Relaxed point defects in Zr2YN (Cmmm)

Each is one defect in a periodic cell, named by the atoms that it adds and removes. Nearby atoms may have rearranged, and its site needn't be the most stable one. Unless it was free, the lattice is the bulk crystal's, which may come from another functional.

One interstitial He atom (HeN3Y3Zr6), relaxed in r2SCAN with the lattice free:
13
Lattice="5.1614 -0.0148 -3.328 -0.0095 -0.0017 -9.9985 2.5816 4.7282 13.3346" pbc="T T T"
N 5.133 0.038 -11.653
N 5.095 0 -8.336
Zr 5.115 1.454 -6.65
Y 2.49 0.056 -5.004
Zr 5.052 1.458 -3.367
Y 2.524 0.007 -1.664
Zr 5.072 1.47 0.031
Zr 2.516 3.256 -0.028
He 2.218 2.057 1.678
Zr 2.537 3.263 3.374
Y 5.13 4.554 5.008
Zr 2.527 3.242 6.662
N 7.673 4.701 8.34
